Relaxed structures from a DFT study of Mn at the Σ7 (111) twist grain boundary in fcc Cu

They can include metastable forms and reference structures, such as a clean host or a free molecule. Learned potentials proposed many of the starting structures, and made any amorphous part.

A periodic cell (Cu272Mn, net moment 4.2 μB), relaxed in r2SCAN with the first 42 atoms held:
273
Lattice="10.0342 5.7932 0 -10.0342 5.7932 0 0.9193 1.8469 27.0566" pbc="T T T"
Cu -2.649 2.04 0.041
Cu -4.966 2.892 0.038
Cu 1.723 2.892 0.038
Cu -0.711 3.716 0.015
Cu 5.978 3.716 0.015
Cu -7.898 6.226 0.034
Cu -1.209 6.226 0.034
Cu 5.481 6.226 0.034
Cu -5.994 7.833 0.041
Cu 0.696 7.833 0.041
Cu -1.621 8.685 0.038
Cu 2.634 9.509 0.015
Cu -0.296 1.278 0.087
Cu -3.052 4.601 0.088
Cu 3.637 4.601 0.088
Cu -5.489 5.315 0.107
Cu 1.201 5.315 0.107
Cu 7.89 5.315 0.107
Cu -3.64 7.071 0.087
Cu 3.049 7.071 0.087
Cu 0.293 10.394 0.088
Cu 1.228 2.668 24.914
Cu -2.705 5.989 24.91
Cu 3.984 5.988 24.91
Cu -4.551 7.746 24.891
Cu 2.138 7.746 24.891
Cu 8.828 7.746 24.891
Cu -2.117 8.461 24.914
Cu 4.572 8.461 24.914
Cu 0.64 11.782 24.91
Cu 3.565 3.552 24.982
Cu -0.69 4.374 24.962
Cu -5.063 5.232 24.956
Cu 1.626 5.232 24.956
Cu -6.964 6.836 24.963
Cu -0.274 6.836 24.963
Cu 6.415 6.836 24.963
Cu 0.22 9.345 24.982
Cu 6.91 9.345 24.982
Cu -4.034 10.167 24.962
Cu 2.655 10.167 24.962
Cu -1.718 11.024 24.956
Cu 2.633 1.786 2.119
Cu 0.251 2.63 2.111
Cu -2.138 3.433 2.107
Cu 4.552 3.434 2.108
Cu -4.521 4.264 2.133
Cu 2.169 4.264 2.134
Cu -6.939 5.096 2.115
Cu -0.249 5.096 2.114
Cu 6.44 5.096 2.115
Cu -9.315 5.941 2.13
Cu -2.625 5.941 2.129
Cu 4.064 5.941 2.13
Cu -5.021 6.749 2.132
Cu 1.669 6.749 2.133
Cu 8.358 6.748 2.133
Cu -0.711 7.578 2.119
Cu 5.978 7.578 2.119
Cu -3.093 8.424 2.111
Cu 3.596 8.424 2.111
Cu 1.207 9.227 2.108
Cu -1.176 10.057 2.134
Cu 1.2 1.513 4.182
Cu -1.186 2.336 4.179
Cu -3.574 3.16 4.181
Cu 3.116 3.16 4.184
Cu -5.968 3.994 4.182
Cu 0.722 3.993 4.181
Cu -1.67 4.816 4.176
Cu 5.019 4.816 4.18
Cu -4.055 5.647 4.187
Cu 2.635 5.646 4.19
Cu 9.323 5.646 4.189
Cu -6.448 6.472 4.184
Cu 0.242 6.471 4.184
Cu 6.93 6.47 4.184
Cu -2.144 7.306 4.181
Cu 4.545 7.306 4.182
Cu -4.531 8.13 4.18
Cu 2.159 8.13 4.18
Cu -0.228 8.953 4.183
Cu -2.623 9.787 4.182
Cu 1.675 10.61 4.179
Cu -0.234 1.23 6.244
Cu 1.676 2.884 6.246
Cu -0.714 3.711 6.242
Cu -3.102 4.537 6.242
Cu 3.587 4.537 6.247
Cu -5.489 5.368 6.243
Cu 1.2 5.366 6.248
Cu 7.889 5.366 6.248
Cu -7.881 6.194 6.242
Cu -1.191 6.192 6.238
Cu 5.497 6.194 6.243
Cu -3.578 7.024 6.243
Cu 3.11 7.023 6.246
Cu -5.968 7.849 6.247
Cu 0.722 7.848 6.246
Cu 7.409 7.848 6.242
Cu -1.668 8.677 6.245
Cu 5.02 8.677 6.244
Cu -4.058 9.506 6.245
Cu 2.63 9.506 6.243
Cu 0.242 10.331 6.245
Cu 0.237 2.606 8.308
Cu -2.152 3.431 8.305
Cu 4.54 3.432 8.313
Cu -4.537 4.256 8.305
Cu 2.153 4.254 8.31
Cu -6.919 5.091 8.3
Cu -0.233 5.087 8.304
Cu 6.456 5.09 8.309
Cu -2.625 5.913 8.297
Cu 4.063 5.915 8.303
Cu -5.008 6.746 8.308
Cu 1.678 6.744 8.313
Cu 8.364 6.747 8.304
Cu -7.403 7.567 8.31
Cu -0.715 7.562 8.301
Cu 5.973 7.568 8.307
Cu -3.106 8.403 8.308
Cu 3.579 8.402 8.308
Cu 1.194 9.225 8.311
Cu -1.192 10.048 8.309
Cu 0.719 11.707 8.301
Cu 1.184 1.5 10.361
Cu -1.204 2.339 10.376
Cu -3.589 3.139 10.375
Cu 3.102 3.136 10.383
Cu 0.719 3.979 10.373
Cu -1.663 4.809 10.353
Cu 5.028 4.813 10.36
Cu -4.055 5.62 10.358
Cu 2.631 5.619 10.363
Cu -6.423 6.467 10.37
Cu 0.255 6.456 10.372
Cu 6.941 6.47 10.374
Cu -2.163 7.29 10.351
Cu 4.526 7.299 10.357
Cu -4.54 8.129 10.385
Cu 2.142 8.128 10.388
Cu -0.248 8.922 10.375
Cu -2.624 9.779 10.378
Cu 4.068 9.777 10.369
Cu 1.691 10.607 10.357
Cu -0.718 11.42 10.358
Cu -3.044 4.489 12.404
Cu 3.645 4.491 12.408
Cu -1.199 6.235 12.379
Cu 5.484 6.249 12.386
Cu -7.844 6.262 12.383
Cu -3.638 6.948 12.406
Cu 3.064 6.952 12.408
Cu 9.744 7.003 12.398
Cu -1.75 8.643 12.449
Cu 1.631 2.877 12.457
Cu -0.692 3.741 12.45
Cu -5.471 5.33 12.459
Cu 1.222 5.321 12.463
Cu 7.875 5.356 12.461
Cu 0.72 7.801 12.475
Cu -5.958 7.858 12.479
Cu 7.405 7.851 12.478
Cu 4.993 8.666 12.452
Cu -4.04 9.526 12.456
Cu 2.688 9.494 12.455
Mn 0.296 10.282 12.494
Cu 0.269 1.628 14.647
Cu 2.632 2.385 14.597
Cu -1.738 3.254 14.587
Cu 0.692 4.068 14.571
Cu -3.654 4.958 14.633
Cu 3.033 4.953 14.636
Cu -5.507 6.576 14.587
Cu 1.188 6.574 14.595
Cu 7.879 6.586 14.597
Cu -3.071 7.433 14.641
Cu 3.62 7.429 14.644
Cu -0.706 8.206 14.592
Cu 5.98 8.186 14.601
Cu -5.085 9.041 14.592
Cu 1.613 9.034 14.6
Cu -2.644 9.867 14.568
Cu 4.045 9.865 14.573
Cu -1.222 5.681 14.661
Cu 5.468 5.67 14.662
Cu 2.103 11.452 14.656
Cu -0.329 10.76 14.759
Cu -0.267 2.999 16.669
Cu 2.123 3.797 16.664
Cu -2.185 4.631 16.689
Cu 4.506 4.627 16.691
Cu -6.458 5.46 16.671
Cu 0.233 5.461 16.673
Cu 6.927 5.46 16.675
Cu -4.081 6.304 16.683
Cu 2.611 6.304 16.685
Cu 9.293 6.325 16.731
Cu -8.375 7.111 16.693
Cu -1.686 7.113 16.689
Cu 5.008 7.112 16.691
Cu -5.995 7.941 16.676
Cu 0.696 7.942 16.681
Cu 7.385 7.949 16.681
Cu -3.614 8.786 16.668
Cu 3.084 8.786 16.675
Cu -1.232 9.58 16.703
Cu 5.469 9.594 16.666
Cu 1.168 10.418 16.719
Cu 1.171 2.71 18.74
Cu -3.13 3.535 18.748
Cu 3.558 3.531 18.745
Cu -0.737 4.368 18.744
Cu 5.953 4.364 18.744
Cu -5.033 5.19 18.741
Cu 1.657 5.191 18.74
Cu -2.65 6.018 18.749
Cu 4.043 6.017 18.749
Cu -6.947 6.842 18.747
Cu -0.258 6.844 18.747
Cu 6.434 6.844 18.748
Cu -4.562 7.677 18.742
Cu 2.131 7.678 18.744
Cu 4.521 8.501 18.743
Cu 8.817 7.688 18.758
Cu -2.178 8.497 18.751
Cu 0.215 9.323 18.76
Cu 2.614 10.157 18.751
Cu -1.69 10.984 18.757
Cu 0.699 11.812 18.764
Cu -1.696 3.264 20.816
Cu 0.699 4.094 20.807
Cu -3.604 4.916 20.815
Cu 3.086 4.916 20.813
Cu -1.217 5.742 20.812
Cu 5.473 5.74 20.812
Cu -5.52 6.574 20.808
Cu 1.17 6.575 20.807
Cu 7.859 6.576 20.814
Cu -3.131 7.399 20.807
Cu 3.562 7.4 20.804
Cu 10.251 7.402 20.81
Cu -7.433 8.228 20.812
Cu -0.744 8.227 20.818
Cu 5.948 8.228 20.815
Cu -5.041 9.053 20.81
Cu 1.651 9.052 20.816
Cu -2.647 9.886 20.813
Cu 4.046 9.886 20.81
Cu -0.258 10.709 20.823
Cu 2.13 11.533 20.817
Cu -0.246 2.998 22.863
Cu 2.136 3.827 22.887
Cu -2.164 4.632 22.887
Cu 4.525 4.63 22.885
Cu 0.217 5.476 22.876
Cu 6.906 5.476 22.878
Cu -4.092 6.305 22.864
Cu 2.598 6.305 22.862
Cu -8.385 7.114 22.869
Cu -1.697 7.113 22.869
Cu 4.993 7.114 22.868
Cu -6.009 7.958 22.881
Cu 0.681 7.957 22.882
Cu 7.37 7.958 22.883
Cu -3.592 8.79 22.863
Cu 3.1 8.79 22.863
Cu -1.209 9.62 22.891
Cu 5.481 9.62 22.889
Cu 1.182 10.423 22.889
Cu 3.563 11.268 22.878
Cu -0.746 12.099 22.867

A periodic cell (Cu272Mn, net moment 4.2 μB), relaxed in r2SCAN with the first 42 atoms held:
273
Lattice="10.0342 5.7932 0 -10.0342 5.7932 0 0.9193 1.8469 27.0566" pbc="T T T"
Cu -2.649 2.04 0.041
Cu -4.966 2.892 0.038
Cu 1.723 2.892 0.038
Cu -0.711 3.716 0.015
Cu 5.978 3.716 0.015
Cu -7.898 6.226 0.034
Cu -1.209 6.226 0.034
Cu 5.481 6.226 0.034
Cu -5.994 7.833 0.041
Cu 0.696 7.833 0.041
Cu -1.621 8.685 0.038
Cu 2.634 9.509 0.015
Cu -0.296 1.278 0.087
Cu -3.052 4.601 0.088
Cu 3.637 4.601 0.088
Cu -5.489 5.315 0.107
Cu 1.201 5.315 0.107
Cu 7.89 5.315 0.107
Cu -3.64 7.071 0.087
Cu 3.049 7.071 0.087
Cu 0.293 10.394 0.088
Cu 1.228 2.668 24.914
Cu -2.705 5.989 24.91
Cu 3.984 5.988 24.91
Cu -4.551 7.746 24.891
Cu 2.138 7.746 24.891
Cu 8.828 7.746 24.891
Cu -2.117 8.461 24.914
Cu 4.572 8.461 24.914
Cu 0.64 11.782 24.91
Cu 3.565 3.552 24.982
Cu -0.69 4.374 24.962
Cu -5.063 5.232 24.956
Cu 1.626 5.232 24.956
Cu -6.964 6.836 24.963
Cu -0.274 6.836 24.963
Cu 6.415 6.836 24.963
Cu 0.22 9.345 24.982
Cu 6.91 9.345 24.982
Cu -4.034 10.167 24.962
Cu 2.655 10.167 24.962
Cu -1.718 11.024 24.956
Cu 2.635 1.785 2.119
Cu 0.252 2.63 2.11
Cu -2.137 3.434 2.108
Cu 4.553 3.433 2.108
Cu -4.52 4.264 2.134
Cu 2.17 4.264 2.134
Cu -6.938 5.096 2.115
Cu -0.248 5.096 2.114
Cu 6.441 5.096 2.115
Cu -9.314 5.94 2.129
Cu -2.624 5.941 2.13
Cu 4.065 5.941 2.13
Cu -5.02 6.749 2.132
Cu 1.67 6.748 2.133
Cu 8.358 6.749 2.132
Cu -0.71 7.578 2.119
Cu 5.979 7.579 2.119
Cu -3.093 8.423 2.111
Cu 3.597 8.424 2.111
Cu 1.208 9.226 2.108
Cu -1.175 10.057 2.134
Cu 1.202 1.512 4.18
Cu -1.184 2.336 4.177
Cu -3.572 3.16 4.183
Cu 3.119 3.159 4.183
Cu -5.966 3.993 4.182
Cu 0.724 3.993 4.182
Cu -1.668 4.817 4.179
Cu 5.021 4.817 4.179
Cu -4.054 5.646 4.189
Cu 2.636 5.646 4.189
Cu 9.324 5.646 4.187
Cu -6.446 6.471 4.184
Cu 0.243 6.47 4.184
Cu 6.932 6.471 4.183
Cu -2.143 7.305 4.183
Cu 4.546 7.306 4.182
Cu -4.529 8.129 4.18
Cu 2.16 8.129 4.179
Cu -0.227 8.952 4.183
Cu -2.621 9.786 4.182
Cu 1.676 10.609 4.178
Cu -0.232 1.23 6.241
Cu 1.679 2.881 6.241
Cu -0.711 3.712 6.242
Cu -3.1 4.538 6.246
Cu 3.59 4.537 6.246
Cu -5.487 5.366 6.248
Cu 1.202 5.366 6.248
Cu 7.89 5.366 6.246
Cu -7.878 6.192 6.241
Cu -1.189 6.193 6.243
Cu 5.5 6.194 6.243
Cu -3.576 7.023 6.247
Cu 3.113 7.023 6.245
Cu -5.964 7.847 6.247
Cu 0.724 7.847 6.247
Cu 7.415 7.849 6.242
Cu -1.666 8.676 6.245
Cu 5.023 8.677 6.245
Cu -4.056 9.505 6.245
Cu 2.633 9.505 6.243
Cu 0.243 10.33 6.241
Cu 0.241 2.606 8.303
Cu -2.145 3.432 8.309
Cu 4.542 3.43 8.313
Cu 2.155 4.249 8.303
Cu -4.533 4.253 8.31
Cu -6.919 5.087 8.307
Cu -0.229 5.09 8.307
Cu 6.456 5.089 8.308
Cu -2.622 5.915 8.303
Cu 4.066 5.914 8.303
Cu -5.007 6.742 8.313
Cu 1.682 6.743 8.312
Cu 8.371 6.744 8.305
Cu -7.399 7.563 8.306
Cu -0.71 7.567 8.309
Cu 5.983 7.569 8.302
Cu -3.106 8.401 8.309
Cu 3.585 8.4 8.307
Cu 1.194 9.227 8.304
Cu -1.192 10.048 8.306
Cu 0.721 11.707 8.296
Cu 1.188 1.501 10.352
Cu -1.193 2.332 10.377
Cu -3.578 3.138 10.378
Cu 3.103 3.128 10.377
Cu 0.72 3.977 10.367
Cu -1.655 4.811 10.359
Cu 5.027 4.811 10.365
Cu -4.051 5.617 10.363
Cu 2.634 5.61 10.361
Cu -6.428 6.459 10.376
Cu 0.264 6.466 10.379
Cu 6.959 6.465 10.367
Cu -2.156 7.297 10.358
Cu 4.542 7.296 10.356
Cu -4.541 8.125 10.385
Cu 2.145 8.133 10.379
Cu -0.245 8.936 10.377
Cu -2.626 9.777 10.374
Cu 4.068 9.772 10.376
Cu 1.683 10.609 10.352
Cu -0.709 11.414 10.356
Cu -0.698 3.706 12.45
Cu 3.647 4.448 12.414
Cu -3.028 4.497 12.411
Cu -1.194 6.242 12.385
Cu 5.547 6.223 12.377
Cu -7.879 6.257 12.384
Cu -3.62 6.957 12.405
Cu 9.757 6.959 12.4
Cu 2.656 9.559 12.444
Cu 0.306 10.292 12.404
Cu 1.625 2.873 12.453
Cu -5.461 5.338 12.464
Cu 1.181 5.315 12.458
Cu 7.928 5.327 12.46
Mn 3.067 6.962 12.496
Cu -5.963 7.826 12.478
Cu 7.415 7.843 12.477
Cu 0.682 7.863 12.474
Cu -1.728 8.669 12.458
Cu 5.007 8.687 12.454
Cu -4.032 9.512 12.454
Cu 0.266 1.638 14.641
Cu 2.63 2.397 14.595
Cu -1.746 3.252 14.591
Cu 0.686 4.07 14.573
Cu -3.664 4.956 14.635
Cu 3.025 4.969 14.638
Cu -5.507 6.581 14.594
Cu 1.181 6.58 14.59
Cu 7.872 6.577 14.587
Cu -3.079 7.437 14.644
Cu -0.717 8.19 14.603
Cu 5.977 8.184 14.605
Cu -5.092 9.049 14.589
Cu 1.615 9.034 14.582
Cu -2.66 9.873 14.57
Cu 4.034 9.866 14.569
Cu -0.314 10.745 14.634
Cu -1.233 5.676 14.664
Cu 5.443 5.687 14.663
Cu 2.112 11.466 14.659
Cu 3.626 7.449 14.771
Cu -0.271 2.995 16.669
Cu 2.118 3.799 16.667
Cu -2.191 4.628 16.692
Cu 4.5 4.631 16.695
Cu -6.462 5.467 16.673
Cu 0.226 5.459 16.676
Cu 6.92 5.461 16.671
Cu -4.084 6.305 16.685
Cu 2.599 6.299 16.714
Cu 9.296 6.304 16.683
Cu -8.378 7.116 16.688
Cu -1.688 7.114 16.69
Cu 5.021 7.11 16.735
Cu -5.997 7.948 16.677
Cu 0.695 7.944 16.678
Cu 7.388 7.943 16.68
Cu -3.617 8.791 16.667
Cu 3.067 8.809 16.711
Cu -1.225 9.593 16.665
Cu 5.461 9.591 16.667
Cu 1.154 10.424 16.689
Cu 1.168 2.71 18.741
Cu -3.134 3.532 18.748
Cu 3.556 3.534 18.748
Cu -0.742 4.364 18.745
Cu 5.952 4.367 18.744
Cu -5.037 5.193 18.742
Cu 1.65 5.188 18.75
Cu -2.652 6.018 18.749
Cu -6.949 6.848 18.746
Cu -0.26 6.844 18.747
Cu -4.562 7.68 18.741
Cu 8.819 7.678 18.744
Cu -2.175 8.503 18.738
Cu 0.213 9.327 18.746
Cu -1.689 10.984 18.741
Cu 0.694 11.814 18.749
Cu 4.039 6.017 18.765
Cu 6.439 6.842 18.761
Cu 2.125 7.679 18.756
Cu 4.514 8.505 18.756
Cu 2.603 10.168 18.756
Cu -1.698 3.26 20.813
Cu 0.695 4.093 20.81
Cu -3.605 4.917 20.814
Cu 3.083 4.916 20.82
Cu -1.219 5.741 20.811
Cu 5.473 5.74 20.817
Cu -5.521 6.577 20.808
Cu 1.167 6.575 20.813
Cu 7.862 6.574 20.813
Cu -3.13 7.402 20.803
Cu 3.559 7.401 20.814
Cu 10.249 7.402 20.806
Cu -7.434 8.23 20.813
Cu -0.745 8.229 20.811
Cu 5.946 8.229 20.818
Cu -5.041 9.055 20.81
Cu 1.647 9.055 20.816
Cu -2.646 9.887 20.807
Cu 4.042 9.889 20.813
Cu -0.259 10.71 20.814
Cu 2.126 11.538 20.815
Cu -0.247 2.997 22.863
Cu 2.134 3.827 22.889
Cu -2.165 4.631 22.886
Cu 4.525 4.63 22.887
Cu 0.215 5.475 22.877
Cu 6.907 5.475 22.878
Cu -4.092 6.306 22.863
Cu 2.596 6.305 22.866
Cu -8.386 7.115 22.868
Cu -1.697 7.114 22.867
Cu 4.993 7.113 22.871
Cu -6.01 7.959 22.881
Cu 0.679 7.958 22.882
Cu 7.37 7.958 22.883
Cu -3.592 8.791 22.861
Cu 3.098 8.792 22.865
Cu -1.209 9.62 22.887
Cu 5.48 9.621 22.89
Cu 1.18 10.425 22.887
Cu 3.562 11.27 22.878
Cu -0.746 12.098 22.865

A periodic cell (Cu272Mn, net moment 4.2 μB), relaxed in r2SCAN with the first 42 atoms held:
273
Lattice="10.0342 5.7932 0 -10.0342 5.7932 0 0.9193 1.8469 27.0566" pbc="T T T"
Cu -2.649 2.04 0.041
Cu -4.966 2.892 0.038
Cu 1.723 2.892 0.038
Cu -0.711 3.716 0.015
Cu 5.978 3.716 0.015
Cu -7.898 6.226 0.034
Cu -1.209 6.226 0.034
Cu 5.481 6.226 0.034
Cu -5.994 7.833 0.041
Cu 0.696 7.833 0.041
Cu -1.621 8.685 0.038
Cu 2.634 9.509 0.015
Cu -0.296 1.278 0.087
Cu -3.052 4.601 0.088
Cu 3.637 4.601 0.088
Cu -5.489 5.315 0.107
Cu 1.201 5.315 0.107
Cu 7.89 5.315 0.107
Cu -3.64 7.071 0.087
Cu 3.049 7.071 0.087
Cu 0.293 10.394 0.088
Cu 1.228 2.668 24.914
Cu -2.705 5.989 24.91
Cu 3.984 5.988 24.91
Cu -4.551 7.746 24.891
Cu 2.138 7.746 24.891
Cu 8.828 7.746 24.891
Cu -2.117 8.461 24.914
Cu 4.572 8.461 24.914
Cu 0.64 11.782 24.91
Cu 3.565 3.552 24.982
Cu -0.69 4.374 24.962
Cu -5.063 5.232 24.956
Cu 1.626 5.232 24.956
Cu -6.964 6.836 24.963
Cu -0.274 6.836 24.963
Cu 6.415 6.836 24.963
Cu 0.22 9.345 24.982
Cu 6.91 9.345 24.982
Cu -4.034 10.167 24.962
Cu 2.655 10.167 24.962
Cu -1.718 11.024 24.956
Cu 2.633 1.785 2.119
Cu 0.251 2.63 2.11
Cu -2.138 3.434 2.107
Cu 4.552 3.434 2.108
Cu -4.521 4.265 2.134
Cu 2.169 4.264 2.134
Cu -6.939 5.096 2.115
Cu -0.249 5.096 2.114
Cu 6.44 5.096 2.115
Cu -9.315 5.941 2.129
Cu -2.625 5.941 2.13
Cu 4.065 5.941 2.13
Cu -5.021 6.749 2.133
Cu 1.669 6.748 2.132
Cu 8.358 6.748 2.133
Cu -0.711 7.578 2.119
Cu 5.978 7.578 2.119
Cu -3.093 8.424 2.111
Cu 3.596 8.424 2.11
Cu 1.207 9.227 2.107
Cu -1.176 10.057 2.134
Cu 1.2 1.512 4.181
Cu -1.187 2.337 4.178
Cu -3.573 3.16 4.183
Cu 3.117 3.159 4.184
Cu -5.967 3.994 4.181
Cu 0.722 3.992 4.18
Cu -1.669 4.817 4.177
Cu 5.02 4.817 4.18
Cu -4.055 5.647 4.189
Cu 2.635 5.646 4.189
Cu 9.323 5.646 4.189
Cu -6.448 6.471 4.184
Cu 0.242 6.471 4.183
Cu 6.931 6.471 4.184
Cu -2.144 7.306 4.182
Cu 4.545 7.306 4.182
Cu -4.531 8.13 4.181
Cu 2.159 8.129 4.179
Cu -0.229 8.953 4.183
Cu -2.623 9.786 4.183
Cu 1.674 10.61 4.178
Cu -0.237 1.231 6.241
Cu 1.677 2.882 6.244
Cu -0.714 3.713 6.242
Cu -3.1 4.539 6.241
Cu 3.588 4.537 6.246
Cu -5.49 5.367 6.247
Cu 1.2 5.363 6.243
Cu 7.888 5.366 6.249
Cu -7.881 6.194 6.242
Cu -1.19 6.194 6.242
Cu 5.498 6.194 6.244
Cu -3.579 7.025 6.246
Cu 3.111 7.023 6.244
Cu -5.967 7.848 6.248
Cu 0.723 7.848 6.245
Cu 7.41 7.849 6.246
Cu -1.668 8.677 6.246
Cu 5.021 8.678 6.244
Cu -4.058 9.506 6.246
Cu 2.631 9.506 6.241
Cu 0.242 10.33 6.244
Cu 0.236 2.608 8.304
Cu -2.149 3.433 8.307
Cu 4.539 3.43 8.313
Cu 2.153 4.249 8.306
Cu -4.53 4.257 8.3
Cu -6.923 5.089 8.304
Cu -0.232 5.089 8.305
Cu 6.455 5.09 8.309
Cu -2.624 5.917 8.301
Cu 4.063 5.914 8.304
Cu -5.011 6.743 8.315
Cu 1.677 6.736 8.303
Cu 8.364 6.746 8.309
Cu -7.402 7.563 8.311
Cu -0.711 7.568 8.31
Cu 5.974 7.569 8.309
Cu -3.107 8.403 8.309
Cu 3.582 8.4 8.303
Cu 1.195 9.224 8.307
Cu -1.192 10.048 8.311
Cu 0.714 11.711 8.293
Cu 1.674 10.612 10.348
Cu 1.179 1.508 10.353
Cu -1.2 2.337 10.38
Cu -3.581 3.141 10.377
Cu 3.102 3.13 10.382
Cu 0.718 3.982 10.371
Cu -1.659 4.813 10.357
Cu 5.027 4.811 10.361
Cu -4.05 5.622 10.362
Cu 2.631 5.608 10.357
Cu -6.433 6.456 10.386
Cu 0.257 6.462 10.377
Cu 6.944 6.468 10.376
Cu -2.156 7.3 10.356
Cu 4.528 7.3 10.362
Cu -4.544 8.125 10.384
Cu 2.143 8.111 10.369
Cu -0.239 8.931 10.386
Cu -2.625 9.778 10.375
Cu 4.076 9.778 10.359
Cu -0.718 11.42 10.357
Cu -3.036 4.49 12.411
Cu 3.649 4.47 12.411
Cu -1.201 6.238 12.384
Cu 5.499 6.237 12.385
Cu -7.893 6.278 12.389
Cu 3.07 6.918 12.398
Cu -3.611 6.973 12.401
Cu 9.748 6.968 12.402
Cu 0.262 10.303 12.403
Cu 1.627 2.894 12.455
Cu -0.69 3.727 12.452
Cu -5.438 5.345 12.472
Cu 1.209 5.339 12.462
Cu 7.89 5.344 12.462
Cu -5.964 7.839 12.482
Cu 0.698 7.836 12.491
Cu 7.418 7.843 12.48
Cu -1.717 8.674 12.46
Cu 5.011 8.662 12.456
Cu -4.033 9.517 12.454
Mn 2.653 9.513 12.493
Cu 0.278 1.636 14.641
Cu 2.634 2.394 14.595
Cu -1.737 3.249 14.59
Cu 0.694 4.073 14.571
Cu -3.647 4.959 14.643
Cu 3.031 4.967 14.632
Cu -5.499 6.585 14.598
Cu 1.18 6.579 14.598
Cu 7.879 6.581 14.593
Cu -3.079 7.435 14.647
Cu 3.603 7.458 14.631
Cu -0.724 8.183 14.607
Cu 5.983 8.186 14.608
Cu -5.088 9.051 14.59
Cu -2.654 9.872 14.572
Cu 4.065 9.877 14.612
Cu -0.311 10.752 14.642
Cu -1.226 5.675 14.664
Cu 5.456 5.683 14.665
Cu 1.573 9.037 14.659
Cu 2.127 11.455 14.662
Cu -0.266 2.995 16.668
Cu 2.124 3.803 16.662
Cu -2.182 4.627 16.695
Cu 4.502 4.633 16.691
Cu -6.458 5.466 16.687
Cu 0.231 5.459 16.677
Cu 6.92 5.463 16.673
Cu -4.082 6.304 16.69
Cu 2.609 6.309 16.685
Cu 9.3 6.307 16.687
Cu -8.373 7.117 16.69
Cu -1.691 7.112 16.695
Cu 5 7.119 16.69
Cu -5.994 7.947 16.678
Cu 0.684 7.934 16.705
Cu 7.388 7.943 16.681
Cu -3.614 8.791 16.67
Cu 3.078 8.791 16.687
Cu -1.223 9.593 16.669
Cu 5.477 9.594 16.685
Cu 1.157 10.429 16.711
Cu 1.172 2.713 18.74
Cu 3.558 3.535 18.746
Cu -0.737 4.365 18.746
Cu 5.952 4.367 18.743
Cu -5.034 5.191 18.749
Cu 1.656 5.193 18.742
Cu -6.948 6.848 18.75
Cu 6.432 6.845 18.747
Cu -4.561 7.679 18.744
Cu 8.82 7.679 18.744
Cu -2.174 8.503 18.742
Cu 4.517 8.503 18.748
Cu -1.69 10.986 18.742
Cu -3.127 3.532 18.755
Cu -2.65 6.017 18.753
Cu 4.041 6.02 18.75
Cu -0.263 6.84 18.757
Cu 2.129 7.678 18.751
Cu 0.212 9.327 18.755
Cu 2.607 10.161 18.755
Cu 0.696 11.817 18.755
Cu -1.694 3.261 20.815
Cu 0.699 4.095 20.808
Cu -3.604 4.916 20.818
Cu 3.086 4.918 20.814
Cu -1.219 5.739 20.817
Cu 5.473 5.741 20.812
Cu -5.52 6.576 20.81
Cu 1.169 6.575 20.811
Cu 7.86 6.576 20.809
Cu -3.129 7.401 20.806
Cu 3.561 7.401 20.808
Cu 10.251 7.403 20.806
Cu -7.432 8.231 20.813
Cu -0.744 8.229 20.816
Cu 5.947 8.228 20.816
Cu -5.04 9.055 20.811
Cu 1.649 9.054 20.817
Cu -2.646 9.888 20.807
Cu 4.044 9.887 20.813
Cu -0.259 10.711 20.816
Cu 2.128 11.536 20.816
Cu -0.245 2.998 22.863
Cu 2.136 3.828 22.888
Cu -2.164 4.63 22.888
Cu 4.526 4.631 22.885
Cu 0.217 5.476 22.878
Cu 6.907 5.476 22.876
Cu -4.092 6.305 22.864
Cu 2.598 6.305 22.864
Cu -8.385 7.115 22.868
Cu -1.697 7.114 22.869
Cu 4.994 7.113 22.869
Cu -6.009 7.959 22.881
Cu 0.68 7.958 22.883
Cu 7.37 7.958 22.882
Cu -3.591 8.791 22.862
Cu 3.099 8.79 22.864
Cu -1.21 9.621 22.888
Cu 5.481 9.62 22.89
Cu 1.18 10.424 22.887
Cu 3.562 11.27 22.878
Cu -0.746 12.099 22.864
